Relaxed point defects in SrMg6Zn3 (P21/m)

Each is one defect in a periodic cell, named by the atoms that it adds and removes. Nearby atoms may have rearranged, and its site needn't be the most stable one. Unless it was free, the lattice is the bulk crystal's, which may come from another functional.

One interstitial H atom (HMg24Sr4Zn12), relaxed in r2SCAN with the lattice free:
41
Lattice="0 9.1213 0 8.2911 -4.5607 -0.0597 10.5124 0 -11.7873" pbc="T T T"
Mg 12.746 3.425 -11.68
Zn 18.091 3.425 -11.629
Zn 18.214 -1.136 -11.505
Mg 12.592 -1.136 -11.433
Zn 13.936 1.174 -10.462
Zn 13.936 5.676 -10.462
Mg 15.746 -1.136 -10.186
Mg 15.77 3.425 -10.171
H 11.666 -1.136 -9.619
Sr 10.519 1.026 -9.044
Sr 10.519 5.823 -9.044
Mg 13.208 3.425 -8.624
Mg 13.241 -1.136 -8.522
Mg 15.28 -3.433 -8.086
Mg 15.28 1.161 -8.086
Mg 8.653 3.425 -6.77
Mg 8.679 -1.136 -6.716
Zn 11.335 3.425 -6.612
Mg 12.797 -3.426 -6.356
Zn 11.354 -1.136 -6.446
Mg 12.797 1.154 -6.356
Mg 6.01 3.425 -5.477
Mg 6.038 7.986 -5.541
Zn 7.471 1.154 -5.313
Zn 7.471 5.695 -5.313
Mg 10.164 1.148 -5.142
Mg 10.164 5.701 -5.142
Mg 3.566 7.986 -3.835
Mg 3.522 3.425 -3.705
Mg 5.595 1.158 -3.288
Mg 5.595 5.692 -3.288
Sr 8.338 -1.136 -2.911
Sr 8.38 3.425 -2.885
Mg 3.058 1.062 -1.66
Mg 3.058 5.788 -1.66
Zn 5.032 -1.136 -1.527
Zn 5.01 3.425 -1.437
Zn 0.555 1.168 -0.449
Zn 0.555 5.682 -0.449
Mg 6.057 1.121 -0.251
Mg 6.057 5.729 -0.251

One interstitial C atom (CMg48Sr8Zn24), relaxed in r2SCAN with the lattice free:
81
Lattice="6.0424 0 11.6142 2.2576 9.1516 -11.6975 -2.2576 9.1516 11.6975" pbc="T T T"
Sr 2.197 10.344 -8.941
Zn 3.015 8.054 -6.614
Mg 1.726 5.717 -5.168
Mg 1.889 10.273 -5.056
Mg 3.567 7.897 -3.84
Mg 5.593 10.237 -3.311
Mg 3.064 5.717 -1.721
Mg 3.068 10.246 -1.696
Zn 5.034 8.039 -1.41
Zn 0.627 1.143 -0.375
Zn 0.612 5.717 -0.393
Zn 0.627 10.292 -0.375
Zn 0.648 14.869 -0.358
Mg 6.11 10.324 -0.254
Mg 2.248 12.566 0.15
Mg 2.221 3.447 0.179
Mg 2.221 7.988 0.179
Zn 3.355 10.283 1.331
Zn 3.324 14.869 1.343
Zn 3.324 5.717 1.375
Mg 5.264 8.013 1.594
Mg 5.235 12.616 1.602
Sr -0.06 5.717 2.786
Sr -0.061 10.242 2.756
Sr -0.051 14.869 2.776
Mg 2.743 3.434 3.211
Mg 2.743 8.001 3.211
Mg 2.674 12.585 3.172
Mg 2.674 17.153 3.172
Mg 4.765 5.717 3.692
Mg 4.745 10.344 3.701
Mg 4.654 14.869 3.773
Mg 6.369 8.048 4.929
Mg 6.468 12.602 4.979
Zn 0.758 12.533 5.083
Zn 0.835 3.425 5.199
Zn 0.835 8.01 5.199
Mg 2.26 1.124 5.4
Mg 2.293 5.717 5.41
Mg 2.26 10.311 5.4
Mg 2.121 14.869 5.702
Mg 3.834 12.58 6.126
Mg 3.834 17.158 6.126
Mg 3.766 3.403 6.223
Mg 3.766 8.032 6.223
Zn 5.148 5.717 6.412
Zn 5.252 10.296 6.407
Zn 5.257 14.869 6.458
Mg -0.368 10.314 6.641
Mg -0.343 5.717 6.669
C 1.182 14.869 7.819
Mg 1.293 3.398 7.918
Mg 1.293 8.036 7.918
Mg 1.309 12.689 7.858
Mg 3.319 5.717 8.408
Mg 3.335 10.349 8.386
Mg 3.309 14.869 8.436
Sr 6.096 3.426 8.831
Sr 6.096 8.009 8.831
Sr 6.104 12.594 8.83
Mg 0.812 5.717 10.017
Mg 0.811 10.341 10.001
Zn 2.727 3.421 10.246
Zn 2.727 8.014 10.246
Zn 2.776 12.547 10.288
Mg 3.829 5.717 11.436
Mg 3.852 10.263 11.444
Mg 3.861 14.869 11.433
Mg -0.009 8.02 11.847
Zn 5.434 3.449 11.987
Zn 5.434 7.986 11.987
Zn 5.469 12.567 11.984
Zn 5.469 17.171 11.984
Zn 1.097 10.304 13.029
Mg 2.978 7.97 13.299
Mg 3.006 12.573 13.292
Mg 2.488 10.243 15.398
Mg 4.111 12.538 16.627
Mg 4.211 7.985 16.677
Zn 2.995 10.29 18.105
Sr 3.847 7.992 20.528

One interstitial F atom (FMg48Sr8Zn24), relaxed in r2SCAN with the lattice free:
81
Lattice="6.0308 0 11.616 2.2513 9.1706 -11.6986 -2.2513 9.1705 11.6986" pbc="T T T"
Sr 2.2 10.369 -8.908
Zn 3.071 8.029 -6.512
Mg 1.923 5.729 -5.061
Mg 1.885 10.357 -5.044
Mg 3.569 8.037 -3.811
Mg 5.599 10.286 -3.295
Mg 3.063 5.729 -1.664
Mg 3.038 10.295 -1.722
Zn 4.782 8.029 -1.364
Zn 0.621 1.114 -0.366
Zn 0.555 5.729 -0.425
Zn 0.621 10.345 -0.366
Mg 6.093 10.241 -0.269
Zn 0.888 14.9 -0.068
Mg 2.344 12.55 0.103
Mg 2.164 3.447 0.19
Mg 2.164 8.012 0.19
Zn 3.351 10.258 1.325
Zn 3.263 14.9 1.318
Zn 3.275 5.729 1.377
Mg 5.252 7.948 1.547
Mg 5.226 12.556 1.565
Sr -0.033 5.729 2.751
Sr -0.051 10.26 2.79
Sr -0.14 14.9 2.845
Mg 2.666 12.6 3.147
Mg 2.666 17.2 3.147
Mg 2.722 3.44 3.209
Mg 2.722 8.018 3.209
Mg 4.754 14.9 3.554
Mg 4.723 5.729 3.716
Mg 4.738 10.304 3.682
Mg 6.414 12.619 4.921
Mg 6.418 8.043 4.99
Zn 0.823 3.442 5.205
Zn 0.823 8.017 5.205
Zn 0.82 12.6 5.187
Mg 2.29 14.9 5.316
Mg 2.266 1.151 5.413
Mg 2.266 5.729 5.428
Mg 2.266 10.308 5.413
Mg 3.781 12.603 6.145
Mg 3.781 17.197 6.145
Mg 3.784 3.436 6.21
Mg 3.784 8.022 6.21
Zn 5.225 14.9 6.2
Zn 5.261 5.729 6.407
Zn 5.237 10.328 6.4
Mg -0.382 5.729 6.614
Mg -0.366 10.272 6.655
Mg 1.307 3.454 7.929
Mg 1.307 8.004 7.929
Mg 1.318 12.593 7.887
Mg 3.251 14.9 8.271
Mg 3.407 5.729 8.418
Mg 3.348 10.343 8.404
Sr 6.135 3.397 8.811
Sr 6.135 8.062 8.811
Sr 6.051 12.738 8.872
F 4.84 14.9 9.425
Mg 0.882 5.729 10.011
Mg 0.786 10.334 9.977
Zn 2.813 3.402 10.232
Zn 2.813 8.056 10.232
Zn 2.531 12.6 10.335
Mg 3.999 14.9 11.297
Mg 3.841 10.388 11.429
Mg 3.772 5.729 11.475
Mg 0.093 8.079 11.801
Zn 5.377 3.427 11.917
Zn 5.377 8.032 11.917
Zn 5.588 12.602 12.114
Zn 5.588 17.198 12.114
Zn 1.099 10.371 13.023
Mg 3.001 12.681 13.245
Mg 2.975 8.073 13.264
Mg 2.486 10.325 15.381
Mg 4.162 8.01 16.62
Mg 4.167 12.586 16.689
Zn 2.985 10.301 18.099
Sr 3.799 7.891 20.571

One interstitial S atom (Mg48SSr8Zn24), relaxed in r2SCAN with the lattice free:
81
Lattice="6.0834 0 11.6488 2.2508 9.1589 -11.7203 -2.2508 9.1589 11.7203" pbc="T T T"
Sr 2.075 10.332 -8.902
Zn 2.953 8.026 -6.462
Mg 1.851 5.731 -5.085
Mg 1.851 10.32 -5.085
Mg 3.584 8.026 -3.792
Mg 3.065 5.763 -1.65
Mg 3.065 10.289 -1.65
Zn 5.028 8.026 -1.439
Zn 0.536 1.201 -0.332
Zn 0.618 5.729 -0.335
Zn 0.618 10.323 -0.335
Zn 0.536 14.851 -0.332
Mg 6.022 10.352 -0.21
Mg 2.183 3.445 0.211
Mg 2.201 8.026 0.232
Mg 2.183 12.607 0.211
Zn 3.261 5.721 1.408
Zn 3.261 10.331 1.408
Zn 3.101 14.896 1.485
Mg 5.162 8.026 1.619
Mg 5.189 12.712 1.594
Sr -0.026 5.746 2.827
Sr -0.026 10.306 2.827
Sr -0.176 14.878 2.818
Mg 2.518 17.185 3.239
Mg 2.705 3.382 3.251
Mg 2.751 8.026 3.299
Mg 2.705 12.67 3.251
Mg 4.74 5.67 3.695
Mg 4.74 10.382 3.695
Mg 4.808 15.133 3.679
Mg 6.332 8.026 4.98
Mg 6.412 12.671 4.984
Zn 0.796 3.422 5.234
Zn 0.796 12.63 5.234
Mg 2.263 1.118 5.407
Mg 2.294 5.695 5.414
Zn 0.972 8.026 5.377
Mg 2.294 10.357 5.414
Mg 2.263 14.934 5.407
Mg 3.824 17.185 6.22
Mg 3.788 3.412 6.259
Mg 3.749 8.026 6.331
Mg 3.788 12.64 6.259
Zn 5.24 5.719 6.406
Zn 5.24 10.333 6.406
Zn 5.286 14.896 6.442
Mg -0.31 5.683 6.758
Mg -0.31 10.369 6.758
Mg 1.282 3.406 7.965
Mg 1.253 8.026 8.048
Mg 1.282 12.646 7.965
Mg 3.363 1.146 8.444
Mg 3.3 5.698 8.386
Mg 3.3 10.353 8.386
Mg 3.363 14.906 8.444
Sr 6.2 8.026 8.815
Sr 6.126 3.463 8.873
Sr 6.126 12.589 8.873
Zn 3.026 8.026 10.093
Mg 0.846 5.8 10.192
Mg 0.846 10.252 10.192
Zn 2.702 3.439 10.271
Zn 2.702 12.612 10.271
Mg 3.905 5.679 11.355
Mg 3.905 10.373 11.355
Mg 3.771 14.858 11.511
Zn 5.431 8.026 11.843
Zn 5.432 3.458 12.032
Mg -0.383 8.026 12.016
Zn 5.432 12.594 12.032
Zn 5.258 17.185 12.02
Mg 2.47 8.026 12.788
Zn 0.85 10.315 13.205
Mg 2.938 12.499 13.314
S 4.155 8.026 14.61
Mg 2.557 10.078 15.399
Mg 4.161 12.539 16.705
Mg 4.374 8.026 17.105
Zn 3.035 10.315 18.162
Sr 3.849 8.026 20.644

One interstitial N atom (Mg48NSr8Zn24), relaxed in r2SCAN with the lattice free:
81
Lattice="6.0177 0 11.5897 2.2551 9.1659 -11.6767 -2.2551 9.1659 11.6767" pbc="T T T"
Sr 2.188 10.349 -8.916
Zn 3.059 8.053 -6.567
Mg 1.8 5.726 -5.049
Mg 1.903 10.268 -5.022
Mg 3.567 7.844 -3.819
Mg 5.546 10.237 -3.331
Mg 3.057 5.726 -1.751
Mg 3.039 10.25 -1.721
Zn 4.987 8.041 -1.385
Zn 0.592 5.726 -0.454
Zn 0.63 1.138 -0.359
Zn 0.63 10.314 -0.359
Mg 6.081 10.325 -0.268
Zn 0.646 14.892 -0.331
Mg 2.227 3.475 0.144
Mg 2.227 7.978 0.144
Mg 2.259 12.583 0.122
Zn 3.352 10.286 1.295
Zn 3.302 14.892 1.332
Zn 3.343 5.726 1.372
Mg 5.257 8.017 1.599
Mg 5.221 12.621 1.597
Sr -0.054 5.726 2.75
Sr -0.067 10.27 2.761
Sr -0.036 14.892 2.819
Mg 2.66 12.582 3.144
Mg 2.721 3.448 3.186
Mg 2.721 8.004 3.186
Mg 4.752 5.726 3.714
Mg 4.731 10.329 3.681
Mg 4.628 14.892 3.746
Mg 6.397 8.041 4.966
Mg 6.431 12.609 4.958
Zn 0.804 12.565 5.109
Zn 0.82 3.44 5.175
Zn 0.82 8.013 5.175
Mg 2.249 1.151 5.356
Mg 2.269 5.726 5.403
Mg 2.249 10.302 5.356
Mg 2.136 14.892 5.741
Mg 3.797 12.58 6.084
Mg 3.797 17.204 6.084
Mg 3.761 3.42 6.185
Mg 3.761 8.032 6.185
Zn 5.186 5.726 6.429
Zn 5.234 10.311 6.39
Zn 5.192 14.892 6.437
Mg -0.379 5.726 6.642
Mg -0.352 10.351 6.655
Mg 1.285 3.415 7.89
Mg 1.285 8.038 7.89
Mg 1.312 12.775 7.858
N 1.231 14.892 7.859
Mg 3.291 10.381 8.346
Mg 3.308 5.726 8.387
Mg 3.288 14.892 8.439
Sr 6.012 3.38 8.834
Sr 6.012 8.073 8.834
Sr 6.053 12.611 8.808
Mg 0.794 5.726 9.982
Mg 0.783 10.368 9.955
Zn 2.699 3.42 10.226
Zn 2.699 8.033 10.226
Zn 2.732 12.578 10.291
Mg 3.784 5.726 11.424
Mg 3.826 10.294 11.409
Mg 3.83 14.892 11.425
Mg 0.004 8.035 11.799
Zn 5.409 3.449 11.966
Zn 5.409 8.004 11.966
Zn 5.461 12.597 11.968
Zn 5.461 17.188 11.968
Zn 1.097 10.333 12.971
Mg 2.965 7.997 13.274
Mg 3.002 12.601 13.275
Mg 0.404 8.036 14.821
Mg 2.476 10.289 15.358
Mg 4.176 8.009 16.635
Mg 4.141 12.578 16.643
Zn 2.979 10.308 18.067
Sr 3.798 8.008 20.485

One interstitial Cl atom (ClMg48Sr8Zn24), relaxed in r2SCAN with the lattice free:
81
Lattice="6.0552 0 11.652 2.2829 9.1726 -11.7462 -2.2829 9.1725 11.7463" pbc="T T T"
Sr 2.16 10.285 -8.925
Zn 3.001 7.995 -6.496
Mg 1.877 5.7 -5.089
Mg 1.877 10.291 -5.089
Mg 3.65 7.995 -3.816
Mg 3.112 5.723 -1.669
Mg 3.112 10.267 -1.669
Zn 5.069 7.995 -1.445
Zn 0.562 1.153 -0.357
Zn 0.562 14.838 -0.357
Zn 0.666 5.695 -0.348
Zn 0.666 10.295 -0.348
Mg 6.044 10.326 -0.21
Mg 2.224 3.392 0.2
Mg 2.251 7.995 0.21
Mg 2.224 12.598 0.2
Zn 3.274 5.685 1.401
Zn 3.274 10.306 1.401
Zn 3.191 14.887 1.489
Mg 5.193 7.995 1.62
Mg 5.228 12.686 1.588
Sr 0.01 5.622 2.814
Sr 0.01 10.368 2.814
Sr -0.123 14.878 2.822
Mg 2.699 3.366 3.238
Mg 2.699 12.625 3.238
Mg 2.762 7.995 3.285
Mg 2.638 17.168 3.278
Mg 4.767 5.625 3.682
Mg 4.767 10.366 3.682
Mg 4.706 14.886 3.787
Mg 6.348 7.995 4.95
Mg 6.457 12.62 5.008
Zn 0.821 3.393 5.25
Zn 0.821 12.598 5.25
Mg 2.322 5.665 5.408
Zn 0.986 7.995 5.378
Mg 2.322 10.326 5.408
Mg 2.235 1.079 5.475
Mg 2.235 14.912 5.475
Mg 3.81 3.363 6.233
Mg 3.81 12.628 6.233
Mg 3.852 17.168 6.207
Mg 3.767 7.995 6.318
Zn 5.244 5.685 6.396
Zn 5.244 10.306 6.396
Zn 5.334 14.878 6.479
Mg -0.273 5.651 6.776
Mg -0.273 10.34 6.776
Mg 1.309 3.355 7.971
Mg 1.309 12.635 7.971
Mg 1.28 7.995 8.058
Mg 3.317 5.659 8.389
Mg 3.317 10.331 8.389
Mg 3.396 1.104 8.466
Mg 3.396 14.886 8.466
Sr 6.24 7.995 8.753
Sr 6.151 3.43 8.868
Sr 6.151 12.561 8.868
Zn 3.062 7.995 10.103
Mg 0.865 5.783 10.216
Mg 0.865 10.208 10.216
Zn 2.722 3.408 10.285
Zn 2.722 12.583 10.285
Mg 3.926 5.645 11.363
Mg 3.926 10.346 11.363
Mg 3.761 14.837 11.537
Zn 5.47 7.995 11.723
Zn 5.441 3.405 12.034
Zn 5.441 12.586 12.034
Zn 5.249 17.168 12.011
Mg -0.387 7.995 12.078
Mg 2.496 7.995 12.818
Zn 0.908 10.276 13.236
Mg 2.945 12.477 13.335
Cl 4.363 7.995 14.608
Mg 2.424 10.277 15.534
Mg 4.174 12.543 16.755
Mg 4.351 7.995 17.167
Zn 3.052 10.285 18.225
Sr 3.85 7.995 20.678
